Relaxed structures: Fm-3m TiN(100) on R-3m Bi2GeTe4(0001)

9 cells of TiN(100) on 5 of Bi2GeTe4(0001), with [001] along [1-210]; the film is strained by +2.4% and −1.5% in the plane and +0.1% along its normal. The learned potential PET-MAD placed the film on the substrate, for up to three pairs of terminations. DFT then relaxed up to 6 Å on each side of the interface, with the rest of the substrate held and the rest of the film rigid, and the same atoms of each slab alone.

The interface (20 Bi, 10 Ge, 54 N, 40 Te and 54 Ti atoms), relaxed in r2SCAN+rVV10:
178
Lattice="4.3326 0 0 -2.1663 18.7607 0 0 0 51.84" pbc="T T F"
Te 2.169 1.252 6.579
Te 0.003 5.005 6.579
Te 2.169 8.757 6.579
Te 0.003 12.509 6.579
Te 2.169 16.261 6.579
Bi 0.006 0.002 8.322
Bi 2.172 3.754 8.322
Bi 0.006 7.506 8.322
Bi 2.172 11.258 8.322
Bi 0.006 15.01 8.322
Te 0.002 2.503 10.43
Te 2.168 6.255 10.43
Te 0.002 10.007 10.43
Te 2.168 13.76 10.43
Te 0.002 17.512 10.43
Ge 2.166 1.251 12.067
Ge 0 5.003 12.067
Ge 2.166 8.755 12.067
Ge 0 12.507 12.067
Ge 2.166 16.259 12.067
Te 0 0 13.714
Te 2.166 3.752 13.714
Te 0 7.504 13.714
Te 2.166 11.256 13.714
Te 0 15.008 13.714
Bi 0 2.501 15.807
Bi 2.166 6.254 15.807
Bi 0 10.006 15.807
Bi 2.166 13.758 15.807
Bi 0 17.51 15.807
Te 2.166 1.251 17.552
Te 0 5.003 17.552
Te 2.166 8.755 17.552
Te 0 12.507 17.552
Te 2.166 16.259 17.552
Te 0 0 20.674
Te 2.166 3.752 20.674
Te 0 7.504 20.674
Te 2.166 11.256 20.674
Te 0 15.008 20.674
Bi 0 2.501 22.419
Bi 2.166 6.254 22.419
Bi 0 10.006 22.419
Bi 2.166 13.758 22.419
Bi 0 17.51 22.419
Te 2.166 1.251 24.512
Te 0 5.003 24.512
Te 2.166 8.755 24.512
Te 0 12.507 24.512
Te 2.166 16.259 24.512
Ge 0 0 26.159
Ge 2.166 3.752 26.159
Ge 0 7.504 26.159
Ge 2.166 11.256 26.159
Ge 0 15.008 26.159
Te 0.001 2.48 27.822
Te 2.162 6.27 27.85
Te 2.165 13.753 27.799
Te -0.002 9.975 27.87
Te -0.003 17.506 27.858
Bi 2.168 1.222 29.826
Bi -0.003 12.515 29.847
Bi -0.002 5.006 29.892
Bi 2.168 8.737 29.878
Bi 2.168 16.255 29.875
Te 2.164 11.349 31.646
Te -0.005 14.981 31.642
Te 2.169 18.721 31.618
Te 2.16 3.786 31.66
Te -0.004 7.42 31.666
N -0.038 4.42 34.642
N 2.128 6.512 34.644
N -0.038 12.748 34.645
N 2.129 14.847 34.642
N 4.292 0.261 34.714
N 2.127 2.316 34.671
Ti 2.128 4.412 34.709
Ti -0.039 6.518 34.723
N -0.04 8.612 34.683
N 2.126 10.657 34.707
Ti 2.128 12.744 34.739
Ti -0.038 14.846 34.705
N -0.039 16.944 34.651
Ti 2.126 0.254 34.787
Ti -0.039 2.332 34.78
Ti 2.127 8.594 34.787
Ti -0.04 10.675 34.788
Ti 2.127 16.941 34.763
N 2.127 4.423 36.739
N -0.038 6.504 36.74
N 2.127 12.763 36.741
N -0.039 14.844 36.738
N 2.127 16.924 36.749
N 2.127 0.252 36.764
Ti 4.293 0.251 36.811
N -0.039 2.343 36.756
Ti 2.127 2.352 36.799
Ti -0.039 4.435 36.778
Ti 2.128 6.488 36.781
Ti -0.04 8.579 36.803
N 2.127 8.586 36.761
N -0.039 10.678 36.762
Ti 2.127 10.683 36.809
Ti -0.039 12.777 36.785
Ti 2.128 14.838 36.775
Ti -0.039 16.912 36.791
Ti 2.127 0.253 38.863
N 4.293 0.253 38.911
Ti -0.039 2.337 38.859
N 2.127 2.337 38.904
N -0.038 4.422 38.895
Ti 2.128 4.421 38.853
Ti -0.039 6.508 38.854
N 2.127 6.506 38.896
N -0.039 8.591 38.906
Ti 2.127 8.59 38.861
Ti -0.039 10.676 38.862
N 2.127 10.675 38.909
N -0.039 12.76 38.898
Ti 2.128 12.759 38.854
Ti -0.039 14.844 38.852
N 2.127 14.844 38.894
N -0.039 16.928 38.9
Ti 2.127 16.93 38.857
N 2.129 0.252 40.97
Ti 4.293 0.253 40.999
N -0.037 2.337 40.97
Ti 2.126 2.338 40.999
Ti -0.04 4.422 40.999
N 2.129 4.421 40.97
N -0.037 6.506 40.97
Ti 2.126 6.507 40.999
Ti -0.04 8.591 40.999
N 2.129 8.591 40.97
N -0.037 10.675 40.97
Ti 2.126 10.676 40.999
Ti -0.04 12.761 40.999
N 2.129 12.759 40.97
N -0.037 14.844 40.97
Ti 2.126 14.845 40.999
Ti -0.04 16.93 40.999
N 2.129 16.929 40.97
Ti 2.128 0.251 43.077
N 4.296 0.251 43.097
Ti -0.038 2.336 43.077
N 2.129 2.335 43.097
N -0.037 4.42 43.097
Ti 2.128 4.42 43.077
Ti -0.038 6.505 43.077
N 2.129 6.504 43.097
N -0.037 8.589 43.097
Ti 2.128 8.589 43.077
Ti -0.038 10.674 43.077
N 2.129 10.673 43.097
N -0.037 12.758 43.097
Ti 2.128 12.758 43.077
Ti -0.038 14.843 43.077
N 2.129 14.842 43.097
N -0.037 16.927 43.097
Ti 2.128 16.927 43.077
Ti 4.297 0.251 45.074
Ti 2.13 2.335 45.074
Ti -0.036 4.42 45.074
Ti 2.13 6.504 45.074
Ti -0.036 8.589 45.074
Ti 2.13 10.673 45.074
Ti -0.036 12.758 45.074
Ti 2.13 14.842 45.074
Ti -0.036 16.927 45.074
N 2.131 0.252 45.254
N -0.035 2.337 45.254
N 2.131 4.421 45.254
N -0.035 6.506 45.254
N 2.131 8.591 45.254
N -0.035 10.675 45.254
N 2.131 12.759 45.254
N -0.035 14.844 45.254
N 2.131 16.929 45.254

The strained slab of Fm-3m TiN(100) alone (54 N and 54 Ti atoms), relaxed in r2SCAN+rVV10:
108
Lattice="4.3326 0 0 -2.1663 18.7607 0 0 0 24" pbc="T T F"
N 4.294 0.256 6.692
N 2.128 2.34 6.692
N -0.039 4.425 6.692
N 2.127 6.509 6.692
N -0.039 8.594 6.692
N 2.127 10.678 6.692
N -0.039 12.763 6.692
N 2.127 14.847 6.692
N -0.039 16.932 6.692
Ti 2.128 0.256 6.86
Ti -0.039 2.34 6.86
Ti 2.127 4.425 6.86
Ti -0.039 6.509 6.86
Ti 2.127 8.594 6.86
Ti -0.039 10.678 6.86
Ti 2.127 12.763 6.86
Ti -0.039 14.847 6.86
Ti 2.127 16.932 6.86
N 2.128 0.256 8.83
N -0.039 2.34 8.83
N 2.128 4.425 8.83
N -0.039 6.509 8.83
N 2.128 8.594 8.83
N -0.039 10.678 8.83
N 2.128 12.763 8.83
N -0.039 14.847 8.83
N 2.128 16.932 8.83
Ti 4.294 0.256 8.875
Ti 2.128 2.34 8.875
Ti -0.038 4.425 8.875
Ti 2.127 6.509 8.875
Ti -0.038 8.594 8.875
Ti 2.128 10.678 8.875
Ti -0.038 12.763 8.875
Ti 2.128 14.847 8.875
Ti -0.039 16.932 8.875
Ti 2.128 0.256 10.924
Ti -0.039 2.34 10.924
Ti 2.128 4.425 10.924
Ti -0.039 6.509 10.924
Ti 2.128 8.594 10.924
Ti -0.039 10.678 10.924
Ti 2.128 12.763 10.924
Ti -0.039 14.847 10.924
Ti 2.128 16.932 10.924
N 4.294 0.256 10.977
N 2.127 2.34 10.977
N -0.038 4.425 10.977
N 2.127 6.509 10.977
N -0.039 8.594 10.977
N 2.127 10.678 10.977
N -0.038 12.763 10.977
N 2.128 14.847 10.977
N -0.038 16.932 10.977
N 2.129 0.256 13.043
N -0.037 2.34 13.043
N 2.129 4.425 13.043
N -0.037 6.509 13.043
N 2.129 8.594 13.043
N -0.037 10.678 13.043
N 2.129 12.763 13.043
N -0.037 14.847 13.043
N 2.129 16.932 13.043
Ti 4.293 0.257 13.072
Ti 2.127 2.341 13.072
Ti -0.04 4.426 13.072
Ti 2.127 6.51 13.072
Ti -0.04 8.595 13.072
Ti 2.127 10.679 13.072
Ti -0.04 12.764 13.072
Ti 2.127 14.848 13.072
Ti -0.04 16.933 13.072
Ti 2.129 0.254 15.15
N 4.296 0.254 15.171
Ti -0.038 2.339 15.15
N 2.13 2.339 15.171
N -0.037 4.423 15.171
Ti 2.129 4.423 15.15
Ti -0.038 6.508 15.15
N 2.13 6.508 15.171
N -0.036 8.592 15.171
Ti 2.129 8.592 15.15
Ti -0.038 10.677 15.15
N 2.13 10.677 15.171
N -0.036 12.761 15.171
Ti 2.129 12.761 15.15
Ti -0.038 14.846 15.15
N 2.13 14.846 15.171
N -0.037 16.93 15.171
Ti 2.129 16.93 15.15
Ti 4.297 0.254 17.147
Ti 2.131 2.338 17.147
Ti -0.036 4.423 17.147
Ti 2.131 6.507 17.147
Ti -0.036 8.592 17.147
Ti 2.131 10.676 17.147
Ti -0.035 12.761 17.147
Ti 2.131 14.845 17.147
Ti -0.036 16.93 17.147
N 2.132 0.256 17.327
N -0.035 2.34 17.327
N 2.132 4.425 17.327
N -0.035 6.509 17.327
N 2.132 8.594 17.327
N -0.035 10.678 17.327
N 2.132 12.763 17.327
N -0.035 14.847 17.327
N 2.132 16.932 17.327
